Relaxed structures: I41/a NbO2(100) on P42/mnm TiO2(100)

1 cell of NbO2(100) on 6 of TiO2(100), with [001] along [001]; the film is strained by +0.6% and −1.2% in the plane and +0.4% along its normal. The learned potential PET-MAD placed the film on the substrate, for up to three pairs of terminations. DFT then relaxed up to 6 Å on each side of the interface, with the rest of the substrate held and the rest of the film rigid, and the same atoms of each slab alone.

The interface (64 Nb, 224 O and 48 Ti atoms), relaxed in r2SCAN+rVV10:
336
Lattice="5.9148 0 0 0 13.7624 0 0 0 60.48" pbc="T T F"
O 2.956 1.715 7.468
O 5.913 1.715 7.468
O 2.956 6.302 7.468
O 5.913 6.302 7.468
O 2.956 10.89 7.468
O 5.913 10.89 7.468
Ti 1.475 2.211 8.443
Ti 4.433 2.211 8.443
Ti 1.475 6.798 8.443
Ti 4.433 6.798 8.443
Ti 1.475 11.386 8.443
Ti 4.433 11.386 8.443
O 0.003 3.413 9.225
O 2.96 3.413 9.225
O 0.003 8 9.225
O 2.96 8 9.225
O 0.003 12.588 9.225
O 2.96 12.588 9.225
O 1.48 1.005 9.811
O 4.437 1.005 9.811
O 1.48 5.592 9.811
O 4.437 5.592 9.811
O 1.48 10.18 9.811
O 4.437 10.18 9.811
Ti 2.948 4.555 10.685
Ti 5.905 4.555 10.685
Ti 2.948 9.142 10.685
Ti 5.905 9.142 10.685
Ti 2.948 13.73 10.685
Ti 5.905 13.73 10.685
O 1.478 3.74 11.58
O 4.436 3.74 11.58
O 1.478 8.327 11.58
O 4.436 8.327 11.58
O 1.478 12.915 11.58
O 4.436 12.915 11.58
O 0.001 1.45 12.094
O 2.958 1.45 12.094
O 0.001 6.037 12.094
O 2.958 6.037 12.094
O 0.001 10.625 12.094
O 2.958 10.625 12.094
Ti 1.479 2.294 12.998
Ti 4.436 2.294 12.998
Ti 1.479 6.881 12.998
Ti 4.436 6.881 12.998
Ti 1.479 11.469 12.998
Ti 4.436 11.469 12.998
O 0 3.192 13.896
O 2.957 3.192 13.896
O 0 7.779 13.896
O 2.957 7.779 13.896
O 0 12.367 13.896
O 2.957 12.367 13.896
O 1.479 0.898 14.394
O 4.436 0.898 14.394
O 1.479 5.485 14.394
O 4.436 5.485 14.394
O 1.479 10.073 14.394
O 4.436 10.073 14.394
Ti 0 0 15.292
Ti 2.957 0 15.292
Ti 0 4.588 15.292
Ti 2.957 4.588 15.292
Ti 0 9.175 15.292
Ti 2.957 9.175 15.292
O 1.479 3.689 16.19
O 4.436 3.689 16.19
O 1.479 8.277 16.19
O 4.436 8.277 16.19
O 1.479 12.864 16.19
O 4.436 12.864 16.19
O 0 1.396 16.688
O 2.957 1.396 16.688
O 0 5.983 16.688
O 2.957 5.983 16.688
O 0 10.571 16.688
O 2.957 10.571 16.688
Ti 1.479 2.294 17.586
Ti 4.436 2.294 17.586
Ti 1.479 6.881 17.586
Ti 4.436 6.881 17.586
Ti 1.479 11.469 17.586
Ti 4.436 11.469 17.586
O 0 3.192 18.484
O 2.957 3.192 18.484
O 0 7.779 18.484
O 2.957 7.779 18.484
O 0 12.367 18.484
O 2.957 12.367 18.484
O 1.479 0.898 18.981
O 4.436 0.898 18.981
O 1.479 5.485 18.981
O 4.436 5.485 18.981
O 1.479 10.073 18.981
O 4.436 10.073 18.981
Ti 0 0 19.879
Ti 2.957 0 19.879
Ti 0 4.588 19.879
Ti 2.957 4.588 19.879
Ti 0 9.175 19.879
Ti 2.957 9.175 19.879
O 1.487 8.308 20.742
O 4.449 8.29 20.696
O 1.476 12.888 20.824
O 4.433 12.902 20.815
O 1.463 3.688 20.885
O 4.419 3.697 20.887
O 0.064 6.023 21.157
O 2.968 6.026 21.166
O 0.021 10.549 21.342
O 2.966 10.563 21.324
O 2.893 1.437 21.447
O 5.864 1.435 21.454
Ti 4.532 6.902 21.989
Ti 1.593 6.952 22.088
Ti 4.375 2.34 22.247
Ti 1.493 11.397 22.225
Ti 4.444 11.371 22.242
Ti 1.424 2.346 22.256
O 0.044 7.833 22.904
O 3.112 7.865 22.874
O 5.906 12.413 23.143
O 2.949 12.418 23.152
O 2.875 3.245 23.373
O 5.804 3.244 23.382
O 1.346 5.547 23.375
O 4.295 5.575 23.373
O 1.657 10.148 23.725
O 4.537 10.159 23.68
O 1.356 0.946 23.819
O 4.307 0.938 23.79
Ti 5.717 4.816 24.332
Ti 2.799 4.799 24.375
Ti 5.805 13.681 24.408
Ti 0.471 8.871 24.454
Ti 3.323 8.956 24.488
Ti 2.868 13.646 24.465
O 1.819 7.84 24.929
O 4.822 8.07 25.259
O 1.17 12.932 25.629
O 4.153 12.98 25.642
O 1.186 4.982 25.68
O 4.134 5.036 25.704
O 0.754 2.252 26.389
O 3.67 2.281 26.376
O 0.725 9.495 26.409
O 3.39 9.592 26.357
Nb 5.035 8.954 27.238
Nb 5.103 2.43 27.545
Nb 1.118 5.7 27.546
O 5.406 7.024 27.51
Nb 0.675 12.602 27.549
O 2.425 7.284 27.569
O 5.222 11.116 27.601
O 2.384 0.265 27.66
O 5.338 0.401 27.697
Nb 2.126 2.164 27.684
Nb 3.776 5.696 27.715
O 2.459 4.165 27.834
O 5.423 4.298 27.78
O 2.301 11.297 27.844
Nb 3.936 12.643 27.754
Nb 2.127 9.354 27.989
O 3.874 9.122 28.895
O 3.792 2.232 29.012
O 0.507 9.082 28.965
O 0.797 2.281 29.067
O 0.871 5.76 29.507
O 0.877 12.733 29.514
O 3.857 5.774 29.623
O 3.873 12.712 29.663
Nb 3.586 9.222 30.906
O 2.371 0.985 31.025
Nb 4.012 2.332 30.985
O 2.385 3.705 31.006
O 5.281 3.873 31.019
Nb 5.461 5.934 31.029
O 2.364 7.628 30.997
O 5.23 7.824 31.03
O 5.248 10.609 30.992
O 2.364 10.826 31.038
Nb 2.198 12.781 31.041
O 5.296 0.801 31.059
Nb 2.196 5.662 31.058
Nb 0.97 9.21 31.054
Nb 5.463 12.516 31.059
Nb 0.761 2.339 31.171
O 3.833 5.807 32.42
O 3.813 12.685 32.419
O 0.815 5.792 32.575
O 0.919 12.675 32.574
O 3.771 2.316 32.927
O 3.877 9.201 32.927
O 0.876 2.311 33.083
O 0.857 9.188 33.081
Nb 3.654 5.738 34.338
Nb 3.995 12.613 34.337
O 2.336 0.229 34.46
O 5.358 0.411 34.473
Nb 2.487 2.136 34.467
Nb 5.13 2.421 34.471
O 2.311 4.197 34.467
O 5.308 4.345 34.46
O 5.314 7.108 34.462
O 2.279 7.294 34.476
Nb 5.16 9.017 34.468
Nb 2.519 9.299 34.472
O 5.348 11.077 34.466
O 2.339 11.226 34.462
Nb 1.018 5.723 34.604
Nb 0.716 12.608 34.604
O 0.881 2.313 35.84
O 0.851 9.192 35.841
O 3.76 2.3 36.021
O 3.887 9.183 36.022
O 3.886 5.809 36.351
O 3.763 12.69 36.351
O 0.851 5.801 36.532
O 0.881 12.684 36.531
Nb 0.715 2.386 37.767
Nb 1.016 9.265 37.767
O 5.361 0.819 37.901
O 2.332 0.999 37.91
O 2.34 3.765 37.912
O 5.341 3.916 37.904
Nb 2.513 5.692 37.901
Nb 5.157 5.975 37.904
O 2.295 7.701 37.899
O 5.312 7.884 37.913
O 5.308 10.646 37.91
O 2.293 10.8 37.905
Nb 5.136 12.573 37.901
Nb 2.493 12.854 37.905
Nb 3.994 2.377 38.035
Nb 3.652 9.265 38.035
O 0.856 5.804 39.291
O 0.876 12.688 39.291
O 3.877 5.794 39.445
O 3.772 12.673 39.446
O 0.919 2.32 39.798
O 0.814 9.197 39.798
O 3.815 2.307 39.953
O 3.833 9.192 39.954
Nb 1.038 5.731 41.209
Nb 0.697 12.62 41.209
O 2.356 0.227 41.333
O 5.236 0.413 41.347
Nb 2.203 2.136 41.339
Nb 5.476 2.417 41.343
O 2.39 4.195 41.337
O 5.296 4.345 41.334
O 5.293 7.11 41.331
O 2.401 7.292 41.344
Nb 5.444 9.018 41.339
Nb 2.173 9.302 41.343
O 5.269 11.078 41.338
O 2.35 11.227 41.331
Nb 3.673 5.727 41.476
Nb 3.976 12.604 41.475
O 3.808 2.311 42.712
O 3.839 9.194 42.711
O 0.93 2.302 42.893
O 0.803 9.181 42.892
O 0.805 5.809 43.222
O 0.929 12.69 43.222
O 3.839 5.803 43.402
O 3.808 12.682 43.403
Nb 3.973 2.384 44.639
Nb 3.672 9.267 44.638
O 5.252 0.82 44.77
O 2.355 1.003 44.784
O 2.351 3.765 44.781
O 5.251 3.919 44.776
Nb 2.178 5.692 44.772
Nb 5.451 5.973 44.776
O 2.404 7.7 44.772
O 5.289 7.88 44.782
O 5.297 10.646 44.783
O 2.384 10.797 44.776
Nb 5.47 12.574 44.772
Nb 2.199 12.856 44.776
Nb 0.695 2.384 44.907
Nb 1.036 9.259 44.906
O 3.833 5.807 46.162
O 3.813 12.685 46.162
O 0.815 5.792 46.317
O 0.919 12.675 46.316
O 3.771 2.316 46.669
O 3.877 9.201 46.669
O 0.876 2.311 46.825
O 0.857 9.188 46.824
Nb 2.459 2.098 48.083
Nb 3.694 5.722 48.088
Nb 5.189 8.981 48.083
Nb 3.95 12.594 48.09
O 2.356 4.176 48.233
O 5.294 11.055 48.238
O 2.322 0.166 48.292
O 5.329 0.389 48.319
Nb 5.108 2.376 48.259
O 5.283 4.351 48.312
Nb 1.051 5.691 48.31
O 5.326 7.045 48.292
O 2.297 7.274 48.32
Nb 2.538 9.253 48.252
O 2.355 11.23 48.314
Nb 0.679 12.575 48.307
O 0.932 2.317 49.497
O 0.801 9.204 49.503
O 3.565 2.262 49.697
O 4.077 9.126 49.697
O 0.867 5.748 50.369
O 3.807 5.764 50.387
O 0.858 12.629 50.369
O 3.838 12.639 50.384
Nb 0.719 2.336 51.315
Nb 1.013 9.218 51.321
Nb 4.011 2.336 51.492
Nb 3.64 9.215 51.491
O 2.306 1.021 51.821
O 2.314 3.644 51.835
Nb 5.289 5.949 51.777
O 5.339 7.903 51.83
O 5.325 10.524 51.842
Nb 2.354 12.83 51.77
O 5.35 0.892 51.91
O 5.348 3.78 51.911
Nb 2.352 5.604 51.851
O 2.297 7.774 51.913
O 2.295 10.661 51.91
Nb 5.292 12.485 51.854
O 0.851 5.778 52.992
O 3.836 5.779 53.014
O 0.879 12.658 52.991
O 3.807 12.663 53.011

The strained slab of I41/a NbO2(100) alone (64 Nb and 128 O atoms), relaxed in r2SCAN+rVV10:
192
Lattice="5.9148 0 0 0 13.7624 0 0 0 40.32" pbc="T T F"
O 0.88 2.355 6.764
O 3.785 2.358 6.782
O 0.856 9.236 6.764
O 3.867 9.239 6.781
O 2.357 0.215 7.907
O 5.276 0.382 7.895
Nb 5.292 2.497 7.888
O 2.372 4.32 7.922
O 5.29 4.487 7.911
O 5.293 7.097 7.909
O 2.375 7.264 7.896
Nb 2.359 9.378 7.886
O 5.278 11.202 7.92
O 2.36 11.368 7.91
Nb 2.315 2.196 8.015
Nb 5.337 9.078 8.016
Nb 1.022 5.79 8.184
Nb 0.714 12.671 8.184
Nb 3.694 5.792 8.361
Nb 3.956 12.673 8.36
O 3.832 2.347 9.404
O 0.839 2.351 9.401
O 0.897 9.233 9.4
O 3.818 9.229 9.404
O 0.869 5.812 10.042
O 0.866 12.693 10.042
O 3.806 5.801 10.191
O 3.844 12.682 10.19
O 5.271 0.809 11.501
O 2.36 1 11.468
Nb 3.994 2.373 11.45
O 2.358 3.739 11.499
O 5.28 3.916 11.483
O 2.379 7.692 11.499
O 5.291 7.882 11.468
Nb 3.656 9.254 11.45
O 5.292 10.62 11.499
O 2.37 10.797 11.482
Nb 2.176 5.695 11.632
Nb 5.446 5.936 11.604
Nb 5.474 12.576 11.632
Nb 2.205 12.817 11.603
Nb 0.741 2.364 11.665
Nb 0.994 9.246 11.667
O 3.834 5.824 12.957
O 3.814 12.702 12.957
O 0.816 5.809 13.112
O 0.92 12.692 13.111
O 3.772 2.333 13.464
O 3.878 9.218 13.464
O 0.877 2.328 13.62
O 0.858 9.205 13.619
Nb 3.655 5.755 14.875
Nb 3.996 12.629 14.875
O 2.337 0.246 14.997
O 5.359 0.428 15.01
Nb 2.488 2.153 15.005
Nb 5.131 2.437 15.009
O 2.312 4.214 15.004
O 5.309 4.362 14.997
O 5.315 7.125 14.999
O 2.28 7.311 15.013
Nb 5.161 9.034 15.005
Nb 2.52 9.315 15.009
O 5.349 11.094 15.004
O 2.34 11.243 15
Nb 1.02 5.74 15.141
Nb 0.717 12.625 15.142
O 0.883 2.33 16.377
O 0.852 9.209 16.378
O 3.762 2.317 16.559
O 3.889 9.2 16.559
O 3.887 5.826 16.889
O 3.764 12.707 16.888
O 0.852 5.818 17.07
O 0.882 12.701 17.068
Nb 0.716 2.402 18.304
Nb 1.017 9.282 18.305
O 5.362 0.836 18.438
O 2.333 1.016 18.448
O 2.341 3.782 18.449
O 5.342 3.933 18.442
Nb 2.514 5.709 18.438
Nb 5.158 5.992 18.442
O 2.296 7.718 18.437
O 5.309 10.663 18.447
O 2.295 10.817 18.442
Nb 5.137 12.59 18.439
Nb 2.494 12.871 18.443
O 5.313 7.901 18.45
Nb 3.995 2.394 18.573
Nb 3.654 9.282 18.573
O 0.857 5.821 19.828
O 0.877 12.705 19.829
O 3.878 5.811 19.983
O 3.773 12.69 19.983
O 0.92 2.337 20.335
O 0.815 9.214 20.335
O 3.816 2.324 20.49
O 3.834 9.209 20.491
Nb 1.039 5.748 21.746
Nb 0.698 12.636 21.746
O 2.357 0.244 21.871
O 5.237 0.43 21.885
Nb 2.204 2.153 21.877
Nb 5.477 2.434 21.88
O 2.391 4.212 21.875
O 5.298 4.362 21.871
O 5.294 7.127 21.868
O 2.402 7.309 21.881
Nb 5.446 9.034 21.876
Nb 2.174 9.319 21.88
O 5.27 11.095 21.876
O 2.352 11.243 21.869
Nb 3.674 5.744 22.013
Nb 3.977 12.621 22.012
O 3.81 2.328 23.25
O 3.84 9.211 23.248
O 0.931 2.319 23.43
O 0.804 9.198 23.43
O 0.807 5.826 23.759
O 0.93 12.707 23.76
O 3.84 5.82 23.939
O 3.81 12.699 23.941
Nb 3.975 2.401 25.176
Nb 3.674 9.284 25.175
O 5.253 0.837 25.308
O 2.356 1.02 25.322
O 2.352 3.782 25.318
O 5.252 3.936 25.314
Nb 2.18 5.709 25.31
Nb 5.452 5.99 25.314
O 2.405 7.717 25.309
O 5.291 7.897 25.319
O 5.298 10.663 25.32
O 2.385 10.814 25.313
Nb 5.471 12.591 25.309
Nb 2.201 12.873 25.313
Nb 0.696 2.401 25.444
Nb 1.037 9.276 25.444
O 3.834 5.824 26.7
O 3.814 12.702 26.699
O 0.816 5.809 26.855
O 0.92 12.692 26.854
O 3.772 2.333 27.207
O 3.878 9.218 27.206
O 0.877 2.328 27.362
O 0.858 9.205 27.361
Nb 2.46 2.115 28.62
Nb 3.696 5.739 28.625
Nb 5.19 8.998 28.62
Nb 3.951 12.611 28.627
O 2.323 0.183 28.829
Nb 5.109 2.393 28.796
O 2.357 4.193 28.771
O 5.284 4.368 28.85
Nb 1.052 5.707 28.847
O 5.327 7.062 28.83
Nb 2.539 9.27 28.79
O 5.295 11.072 28.776
Nb 0.68 12.592 28.844
O 5.33 0.406 28.856
O 2.299 7.29 28.857
O 2.356 11.246 28.852
O 0.934 2.334 30.034
O 0.802 9.221 30.041
O 3.567 2.279 30.234
O 4.079 9.143 30.234
O 0.869 5.765 30.907
O 3.808 5.781 30.925
O 0.859 12.646 30.906
O 3.839 12.656 30.922
Nb 0.72 2.353 31.853
Nb 1.014 9.235 31.859
Nb 4.012 2.352 32.03
Nb 3.641 9.232 32.029
Nb 5.29 5.966 32.314
Nb 2.355 12.846 32.308
O 5.351 0.908 32.447
O 2.307 1.038 32.359
O 2.316 3.661 32.373
O 5.349 3.797 32.448
Nb 2.353 5.621 32.389
O 2.299 7.791 32.45
O 5.34 7.92 32.367
O 5.326 10.541 32.379
O 2.296 10.678 32.447
Nb 5.293 12.502 32.391
O 0.852 5.795 33.53
O 0.881 12.675 33.528
O 3.808 12.68 33.549
O 3.837 5.796 33.551

The interface (64 Nb, 224 O and 48 Ti atoms), relaxed in r2SCAN+rVV10:
336
Lattice="5.9148 0 0 0 13.7624 0 0 0 60.48" pbc="T T F"
O 2.956 1.715 7.448
O 5.913 1.715 7.448
O 2.956 6.302 7.448
O 5.913 6.302 7.448
O 2.956 10.89 7.448
O 5.913 10.89 7.448
Ti 1.475 2.211 8.422
Ti 4.433 2.211 8.422
Ti 1.475 6.798 8.422
Ti 4.433 6.798 8.422
Ti 1.475 11.386 8.422
Ti 4.433 11.386 8.422
O 0.003 3.413 9.204
O 2.96 3.413 9.204
O 0.003 8 9.204
O 2.96 8 9.204
O 0.003 12.588 9.204
O 2.96 12.588 9.204
O 1.48 1.005 9.791
O 4.437 1.005 9.791
O 1.48 5.592 9.791
O 4.437 5.592 9.791
O 1.48 10.18 9.791
O 4.437 10.18 9.791
Ti 2.948 4.555 10.664
Ti 5.905 4.555 10.664
Ti 2.948 9.142 10.664
Ti 5.905 9.142 10.664
Ti 2.948 13.73 10.664
Ti 5.905 13.73 10.664
O 1.478 3.74 11.559
O 4.436 3.74 11.559
O 1.478 8.327 11.559
O 4.436 8.327 11.559
O 1.478 12.915 11.559
O 4.436 12.915 11.559
O 0.001 1.45 12.073
O 2.958 1.45 12.073
O 0.001 6.037 12.073
O 2.958 6.037 12.073
O 0.001 10.625 12.073
O 2.958 10.625 12.073
Ti 1.479 2.294 12.978
Ti 4.436 2.294 12.978
Ti 1.479 6.881 12.978
Ti 4.436 6.881 12.978
Ti 1.479 11.469 12.978
Ti 4.436 11.469 12.978
O 0 3.192 13.876
O 2.957 3.192 13.876
O 0 7.779 13.876
O 2.957 7.779 13.876
O 0 12.367 13.876
O 2.957 12.367 13.876
O 1.479 0.898 14.374
O 4.436 0.898 14.374
O 1.479 5.485 14.374
O 4.436 5.485 14.374
O 1.479 10.073 14.374
O 4.436 10.073 14.374
Ti 0 0 15.271
Ti 2.957 0 15.271
Ti 0 4.588 15.271
Ti 2.957 4.588 15.271
Ti 0 9.175 15.271
Ti 2.957 9.175 15.271
O 1.479 3.689 16.169
O 4.436 3.689 16.169
O 1.479 8.277 16.169
O 4.436 8.277 16.169
O 1.479 12.864 16.169
O 4.436 12.864 16.169
O 0 1.396 16.667
O 2.957 1.396 16.667
O 0 5.983 16.667
O 2.957 5.983 16.667
O 0 10.571 16.667
O 2.957 10.571 16.667
Ti 1.479 2.294 17.565
Ti 4.436 2.294 17.565
Ti 1.479 6.881 17.565
Ti 4.436 6.881 17.565
Ti 1.479 11.469 17.565
Ti 4.436 11.469 17.565
O 0 3.192 18.463
O 2.957 3.192 18.463
O 0 7.779 18.463
O 2.957 7.779 18.463
O 0 12.367 18.463
O 2.957 12.367 18.463
O 1.479 0.898 18.961
O 4.436 0.898 18.961
O 1.479 5.485 18.961
O 4.436 5.485 18.961
O 1.479 10.073 18.961
O 4.436 10.073 18.961
Ti 0 0 19.859
Ti 2.957 0 19.859
Ti 0 4.588 19.859
Ti 2.957 4.588 19.859
Ti 0 9.175 19.859
Ti 2.957 9.175 19.859
O 1.493 3.69 20.671
O 4.443 3.72 20.72
O 1.478 8.311 20.796
O 4.432 8.296 20.807
O 1.458 12.877 20.874
O 4.421 12.86 20.862
O 3.023 1.433 21.142
O 0 1.433 21.151
O 0.012 5.968 21.309
O 2.98 5.958 21.323
O 2.897 10.611 21.431
O 5.855 10.607 21.44
Ti 1.559 2.285 21.973
Ti 4.535 2.374 22.053
Ti 1.49 6.792 22.222
Ti 4.449 6.818 22.193
Ti 1.423 11.521 22.238
Ti 4.372 11.525 22.227
O 0.156 3.289 22.839
O 2.985 3.249 22.876
O 2.963 7.813 23.142
O 5.902 7.846 23.116
O 1.323 0.985 23.386
O 4.291 0.976 23.353
O 2.861 12.421 23.353
O 5.807 12.417 23.372
O 1.577 5.579 23.664
O 4.626 5.555 23.725
O 1.363 10.125 23.79
O 4.303 10.112 23.805
Ti 2.791 0.23 24.334
Ti 5.697 0.206 24.356
Ti 3.406 4.273 24.411
Ti 0.329 4.371 24.419
Ti 5.819 9.119 24.376
Ti 2.869 9.04 24.455
O 4.76 3.24 24.877
O 1.848 3.505 25.247
O 1.183 8.366 25.584
O 1.159 0.44 25.684
O 4.103 0.393 25.703
O 4.085 8.353 25.679
O 0.379 4.962 26.339
O 3.688 4.838 26.402
O 0.721 11.43 26.409
O 3.694 11.407 26.41
Nb 2.035 4.353 27.21
Nb 0.754 1.096 27.533
O 2.41 2.441 27.51
Nb 0.99 8.013 27.538
O 5.33 2.689 27.561
O 2.283 6.492 27.556
Nb 2.152 11.586 27.6
Nb 4.019 1.101 27.713
Nb 3.65 8.008 27.733
O 5.337 9.408 27.707
O 2.357 9.545 27.707
Nb 5.086 11.317 27.673
O 5.294 6.7 27.849
O 5.393 13.322 27.84
O 2.425 13.468 27.801
Nb 5.021 4.765 27.913
O 0.833 4.528 28.904
O 3.5 4.492 28.978
O 0.814 11.38 29.055
O 3.75 11.422 29.08
O 0.905 1.18 29.52
O 0.903 8.09 29.55
O 3.861 1.157 29.659
O 3.783 8.048 29.667
O 5.247 5.933 30.903
Nb 2.21 0.995 31.042
O 5.259 3.209 30.993
Nb 1.01 4.568 30.961
O 2.359 6.119 31.037
Nb 5.44 7.89 31.038
Nb 0.65 11.45 31.01
O 2.317 12.824 31.009
O 5.218 13.007 31.033
Nb 5.458 1.255 31.06
O 2.359 3.032 31.075
Nb 2.187 8.151 31.087
O 5.208 9.909 31.068
O 2.318 10.084 31.099
Nb 3.648 4.574 31.193
Nb 3.911 11.458 31.182
O 3.799 1.123 32.428
O 3.83 8.007 32.427
O 0.921 1.115 32.609
O 0.794 7.994 32.608
O 0.796 4.621 32.938
O 0.92 11.503 32.938
O 3.829 4.615 33.117
O 3.799 11.495 33.119
Nb 3.964 1.197 34.354
Nb 3.663 8.079 34.354
O 2.342 2.577 34.497
O 5.242 2.732 34.492
Nb 2.169 4.505 34.488
Nb 5.441 4.786 34.492
O 2.395 6.513 34.487
O 5.28 6.693 34.497
O 5.288 9.459 34.498
O 2.375 9.609 34.491
Nb 5.461 11.386 34.488
Nb 2.19 11.669 34.491
O 5.243 13.395 34.486
O 2.345 13.578 34.5
Nb 0.686 1.197 34.622
Nb 1.027 8.071 34.622
O 3.824 4.62 35.878
O 3.804 11.498 35.877
O 0.806 4.605 36.033
O 0.91 11.488 36.032
O 3.762 1.129 36.385
O 3.868 8.014 36.385
O 0.867 1.123 36.54
O 0.848 8.001 36.539
Nb 3.645 4.551 37.796
Nb 3.986 11.425 37.795
Nb 2.478 0.949 37.925
Nb 5.121 1.233 37.929
O 2.302 3.009 37.925
O 5.299 3.158 37.918
O 5.305 5.921 37.92
O 2.269 6.106 37.934
Nb 5.151 7.83 37.926
Nb 2.509 8.111 37.93
O 5.338 9.889 37.924
O 2.33 10.038 37.92
O 2.326 12.804 37.918
O 5.349 12.986 37.931
Nb 1.009 4.536 38.062
Nb 0.707 11.421 38.062
O 0.872 1.125 39.298
O 0.842 8.005 39.299
O 3.751 1.113 39.479
O 3.878 7.996 39.48
O 3.877 4.621 39.809
O 3.754 11.502 39.809
O 0.842 4.613 39.99
O 0.872 11.497 39.989
Nb 0.706 1.198 41.225
Nb 1.007 8.078 41.225
O 2.331 2.578 41.369
O 5.332 2.728 41.362
Nb 2.503 4.505 41.359
Nb 5.148 4.788 41.362
O 2.286 6.514 41.357
O 5.303 6.697 41.371
O 5.299 9.459 41.368
O 2.284 9.613 41.363
Nb 5.127 11.386 41.359
Nb 2.484 11.667 41.363
O 5.352 13.394 41.359
O 2.323 13.574 41.368
Nb 3.984 1.19 41.493
Nb 3.643 8.078 41.493
O 0.847 4.617 42.749
O 0.867 11.501 42.749
O 3.868 4.607 42.903
O 3.763 11.486 42.904
O 0.91 1.132 43.256
O 0.805 8.01 43.256
O 3.805 1.12 43.411
O 3.824 8.004 43.412
Nb 1.028 4.544 44.666
Nb 0.687 11.432 44.667
Nb 2.194 0.948 44.797
Nb 5.467 1.23 44.801
O 2.381 3.008 44.795
O 5.287 3.157 44.792
O 5.284 5.923 44.789
O 2.392 6.104 44.802
Nb 5.435 7.83 44.797
Nb 2.164 8.114 44.8
O 5.259 9.89 44.796
O 2.341 10.039 44.789
O 2.347 12.802 44.791
O 5.227 12.988 44.805
Nb 3.664 4.54 44.933
Nb 3.967 11.417 44.933
O 3.799 1.123 46.17
O 3.83 8.007 46.169
O 0.921 1.115 46.351
O 0.794 7.994 46.35
O 0.796 4.621 46.68
O 0.92 11.503 46.68
O 3.829 4.615 46.86
O 3.799 11.495 46.861
Nb 3.935 1.219 48.117
Nb 5.411 4.822 48.114
Nb 3.689 8.101 48.117
Nb 2.219 11.701 48.116
Nb 0.659 1.208 48.317
O 2.319 2.58 48.332
O 5.247 2.749 48.274
Nb 2.146 4.545 48.276
O 2.421 6.53 48.307
O 5.273 6.757 48.311
Nb 1.051 8.087 48.316
O 5.304 9.462 48.33
O 2.373 9.631 48.276
Nb 5.481 11.427 48.265
O 5.203 13.412 48.305
O 2.353 13.638 48.314
O 3.878 4.619 49.534
O 3.754 11.504 49.543
O 0.614 4.688 49.723
O 1.094 11.565 49.725
O 0.841 1.126 50.389
O 3.823 1.158 50.398
O 0.869 8.011 50.39
O 3.801 8.044 50.398
Nb 3.669 4.574 51.346
Nb 3.958 11.456 51.355
Nb 1.045 4.574 51.526
Nb 0.671 11.455 51.528
Nb 2.345 0.962 51.779
Nb 5.279 7.842 51.777
Nb 5.273 1.303 51.883
O 2.382 3.122 51.918
O 5.271 3.267 51.857
O 5.255 5.89 51.856
Nb 2.35 8.185 51.884
O 5.247 10.006 51.925
O 2.354 10.149 51.864
O 2.366 12.77 51.865
O 2.381 6.011 51.962
O 5.244 12.893 51.965
O 0.871 1.143 53.007
O 3.796 1.139 53.034
O 0.838 8.022 53.007
O 3.83 8.017 53.033
